Relaxed structures: Fm-3m Rh(100) on I-42d CuGaTe2(103)

9 cells of Rh(100) on 1 of CuGaTe2(103), with [01-3] along [010]; the film is strained by +2.9% and −2.6% in the plane and +0.0% along its normal. The learned potential PET-MAD placed the film on the substrate, for up to three pairs of terminations. DFT then relaxed up to 6 Å on each side of the interface, with the rest of the substrate held and the rest of the film rigid, and the same atoms of each slab alone.

The interface (Cu14Ga14Rh63Te28), relaxed in r2SCAN+rVV10:
119
Lattice="6.003 0 0 -3.0015 10.8125 0 0 0 48" pbc="T T F"
Te -1.651 6.221 6.557
Te 4.419 2.009 7.394
Ga -0.498 4.366 7.695
Te 1.428 8.632 8.303
Ga 5.609 0.08 8.619
Cu 3.094 6.653 8.743
Te 1.583 4.574 9.269
Cu 3.085 2.483 9.572
Te 1.605 0.454 10.199
Ga 0.019 9.018 10.488
Te -1.593 7 10.931
Ga 0.019 4.947 11.355
Te 4.501 2.816 11.708
Cu 0 0.785 12.179
Te 1.57 9.519 12.594
Cu 3.002 7.441 13.01
Te 1.501 5.42 13.463
Ga 3.002 3.285 13.84
Te 1.432 1.206 14.256
Ga 0 9.941 14.671
Te -1.501 7.805 15.048
Cu 0 5.784 15.502
Te 4.571 3.706 15.917
Cu 0 1.628 16.333
Te 1.501 10.42 16.786
Ga 3.002 8.284 17.164
Te 1.432 6.206 17.579
Ga 3.002 4.128 17.994
Te 1.501 1.992 18.372
Cu 0 10.784 18.825
Te -1.432 8.705 19.241
Cu 0 6.627 19.656
Te 4.502 4.606 20.11
Ga 0 2.471 20.487
Te 4.433 0.393 20.902
Ga 3.002 9.127 21.318
Te 1.501 6.991 21.695
Cu 3.002 4.97 22.148
Te 1.57 2.892 22.564
Cu 3.002 0.814 22.979
Te -1.501 9.606 23.433
Ga 0 7.47 23.81
Te 4.504 5.347 24.131
Ga -0.105 3.141 24.566
Te 4.364 1.17 25.127
Cu 3.001 10.08 25.595
Te 1.593 7.947 25.865
Cu 2.982 5.842 26.015
Te 1.438 3.869 26.573
Te -1.132 10.281 27.427
Cu 2.522 9.94 28.332
Ga 1.368 1.818 28.431
Te 4.536 2.685 28.433
Cu 0.213 5.163 28.391
Te 3.812 6.353 28.411
Ga 1.13 7.744 28.501
Rh -1.457 10.552 30.136
Rh 5.241 0.949 30.19
Rh 4.221 4.55 30.219
Rh 1.898 5.788 30.19
Rh -0.436 7.003 30.203
Rh 3.188 8.204 30.154
Rh 0.858 9.448 30.234
Rh 2.873 2.15 30.299
Rh 0.556 3.361 30.253
Rh 3.379 0.371 32.107
Rh 1.031 1.539 32.097
Rh 4.735 2.775 32.119
Rh 2.379 3.985 32.098
Rh 0.059 5.192 32.097
Rh 3.713 6.4 32.09
Rh 1.387 7.601 32.075
Rh -0.964 8.784 32.076
Rh 2.716 9.979 32.072
Rh 5.203 0.96 33.998
Rh 2.881 2.183 33.975
Rh 0.551 3.382 33.975
Rh 4.217 4.588 33.973
Rh 1.883 5.787 33.959
Rh -0.448 6.99 33.966
Rh 3.221 8.188 33.995
Rh 0.88 9.378 33.963
Rh -1.458 10.583 33.969
Rh 3.383 0.376 35.865
Rh 1.048 1.577 35.865
Rh 4.717 2.779 35.865
Rh 2.382 3.98 35.865
Rh 0.048 5.182 35.865
Rh 3.716 6.383 35.865
Rh 1.382 7.584 35.865
Rh -0.953 8.786 35.865
Rh 2.716 9.987 35.865
Rh 5.218 0.977 37.758
Rh 2.883 2.179 37.758
Rh 0.548 3.38 37.758
Rh 4.217 4.581 37.758
Rh 1.883 5.783 37.758
Rh -0.452 6.984 37.758
Rh 3.216 8.185 37.758
Rh 0.882 9.387 37.758
Rh -1.452 10.588 37.758
Rh 3.382 0.375 39.648
Rh 1.048 1.576 39.648
Rh 4.716 2.777 39.648
Rh 2.382 3.979 39.648
Rh 0.047 5.18 39.648
Rh 3.716 6.382 39.648
Rh 1.381 7.583 39.648
Rh -0.953 8.784 39.648
Rh 2.715 9.986 39.648
Rh 5.22 0.975 41.456
Rh 2.885 2.176 41.456
Rh 0.55 3.377 41.456
Rh 4.219 4.579 41.456
Rh 1.884 5.78 41.456
Rh -0.45 6.982 41.456
Rh 3.218 8.183 41.456
Rh 0.884 9.384 41.456
Rh -1.45 10.586 41.456

The strained slab of Fm-3m Rh(100) alone (Rh63), relaxed in r2SCAN+rVV10:
63
Lattice="6.003 0 0 -3.0015 10.8125 0 0 0 25.6" pbc="T T F"
Rh 5.209 0.978 7.21
Rh 2.873 2.18 7.211
Rh 0.54 3.381 7.21
Rh 4.208 4.583 7.211
Rh 1.873 5.784 7.212
Rh -0.459 6.984 7.211
Rh 3.208 8.186 7.21
Rh 0.873 9.388 7.21
Rh -1.461 10.589 7.21
Rh 3.372 0.379 9.018
Rh 1.036 1.579 9.019
Rh 4.705 2.781 9.018
Rh 2.371 3.982 9.019
Rh 0.036 5.183 9.019
Rh 3.706 6.385 9.019
Rh 1.371 7.588 9.019
Rh -0.964 8.787 9.018
Rh 2.705 9.989 9.018
Rh 5.205 0.98 10.908
Rh 2.872 2.182 10.909
Rh 0.537 3.382 10.909
Rh 4.205 4.584 10.909
Rh 1.871 5.786 10.908
Rh -0.463 6.987 10.909
Rh 3.205 8.189 10.909
Rh 0.87 9.39 10.909
Rh -1.463 10.592 10.908
Rh 3.373 0.38 12.8
Rh 1.038 1.582 12.8
Rh 4.707 2.783 12.8
Rh 2.372 3.984 12.8
Rh 0.037 5.186 12.8
Rh 3.706 6.387 12.8
Rh 1.371 7.589 12.8
Rh -0.963 8.79 12.8
Rh 2.706 9.991 12.8
Rh 5.207 0.981 14.693
Rh 2.873 2.183 14.693
Rh 0.538 3.384 14.693
Rh 4.207 4.585 14.693
Rh 1.872 5.787 14.693
Rh -0.462 6.988 14.693
Rh 3.206 8.19 14.693
Rh 0.872 9.391 14.693
Rh -1.463 10.592 14.693
Rh 3.372 0.379 16.583
Rh 1.038 1.58 16.583
Rh 4.706 2.782 16.583
Rh 2.372 3.983 16.583
Rh 0.037 5.184 16.583
Rh 3.706 6.386 16.583
Rh 1.371 7.587 16.583
Rh -0.963 8.789 16.583
Rh 2.705 9.99 16.583
Rh 5.209 0.979 18.39
Rh 2.875 2.18 18.39
Rh 0.54 3.382 18.39
Rh 4.209 4.583 18.39
Rh 1.874 5.784 18.39
Rh -0.46 6.986 18.39
Rh 3.208 8.187 18.39
Rh 0.874 9.389 18.39
Rh -1.461 10.59 18.39

The interface (Cu14Ga14Rh63Te28), relaxed in r2SCAN+rVV10:
119
Lattice="6.003 0 0 -3.0015 10.8125 0 0 0 50.4" pbc="T T F"
Te 1.122 4.409 7.695
Cu 2.823 5.943 8.442
Te 1.323 0.421 8.477
Cu 2.476 2.634 8.909
Ga -0.434 9.448 9.695
Te -1.478 7.041 9.789
Ga 0.08 4.872 10.014
Te 4.49 2.782 10.439
Cu 0.183 0.795 10.76
Te 1.598 9.581 11.317
Cu 2.935 7.433 11.776
Te 1.489 5.373 12.197
Ga 3.028 3.264 12.563
Te 1.432 1.206 12.988
Ga 0 9.941 13.403
Te -1.501 7.805 13.781
Cu 0 5.784 14.234
Te 4.571 3.706 14.65
Cu 0 1.628 15.065
Te 1.501 10.42 15.519
Ga 3.002 8.284 15.896
Te 1.432 6.206 16.311
Ga 3.002 4.128 16.727
Te 1.501 1.992 17.104
Cu 0 10.784 17.557
Te -1.432 8.705 17.973
Cu 0 6.627 18.388
Te 4.502 4.606 18.842
Ga 0 2.471 19.219
Te 4.433 0.393 19.634
Ga 3.002 9.127 20.05
Te 1.501 6.991 20.427
Cu 3.002 4.97 20.881
Te 1.57 2.892 21.296
Cu 3.002 0.814 21.712
Te -1.501 9.606 22.165
Ga 0 7.47 22.542
Te 4.433 5.392 22.958
Ga 0 3.314 23.373
Te 4.502 1.178 23.75
Cu 3.002 9.97 24.204
Te 1.57 7.891 24.619
Cu 3.013 5.838 25.026
Te 1.559 3.795 25.453
Ga 2.991 1.622 25.828
Te -1.574 10.364 26.236
Ga 0.079 8.295 26.856
Te -1.533 6.208 27.138
Cu -0.026 4.189 27.36
Te 4.62 2.073 27.842
Cu 2.838 10.711 28.296
Te 1.794 8.49 28.982
Te 1.305 4.835 29.598
Ga 4.141 6.261 29.781
Te -1.101 9.927 29.774
Ga 3.082 2.46 29.903
Rh 2.115 6.833 31.199
Rh 3.44 4.416 31.372
Rh 0.828 9.225 31.369
Rh 1.092 3.112 31.46
Rh -0.235 5.615 31.487
Rh -1.54 8.023 31.484
Rh 3.09 10.473 31.513
Rh 2.472 0.817 31.558
Rh 4.813 2.002 31.582
Rh -0.739 3.833 33.347
Rh 1.633 5.036 33.305
Rh 3.943 6.219 33.331
Rh 0.286 7.422 33.323
Rh 2.618 8.587 33.307
Rh 4.3 0.191 33.367
Rh 0.64 1.394 33.401
Rh 2.957 2.632 33.369
Rh -1.032 9.801 33.37
Rh 2.452 0.81 35.247
Rh 4.794 2.017 35.23
Rh 1.123 3.233 35.209
Rh 3.451 4.429 35.245
Rh -0.211 5.619 35.203
Rh 2.107 6.824 35.213
Rh -1.544 8 35.23
Rh 0.792 9.209 35.218
Rh -2.883 10.394 35.243
Rh 4.288 0.207 37.118
Rh 0.62 1.408 37.118
Rh 2.954 2.61 37.118
Rh -0.714 3.811 37.118
Rh 1.621 5.012 37.118
Rh 3.955 6.214 37.118
Rh 0.287 7.415 37.118
Rh 2.621 8.617 37.118
Rh -1.048 9.818 37.118
Rh 2.455 0.807 39.011
Rh 4.789 2.009 39.011
Rh 1.121 3.21 39.011
Rh 3.455 4.411 39.011
Rh -0.213 5.613 39.011
Rh 2.121 6.814 39.011
Rh -1.547 8.015 39.011
Rh 0.787 9.217 39.011
Rh -2.881 10.418 39.011
Rh 4.288 0.208 40.901
Rh 0.62 1.41 40.901
Rh 2.954 2.611 40.901
Rh -0.715 3.812 40.901
Rh 1.62 5.014 40.901
Rh 3.955 6.215 40.901
Rh 0.286 7.417 40.901
Rh 2.621 8.618 40.901
Rh -1.048 9.819 40.901
Rh 2.457 0.81 42.709
Rh 4.791 2.011 42.709
Rh 1.123 3.212 42.709
Rh 3.457 4.414 42.709
Rh -0.211 5.615 42.709
Rh 2.123 6.817 42.709
Rh -1.545 8.018 42.709
Rh 0.789 9.219 42.709
Rh -2.879 10.421 42.709
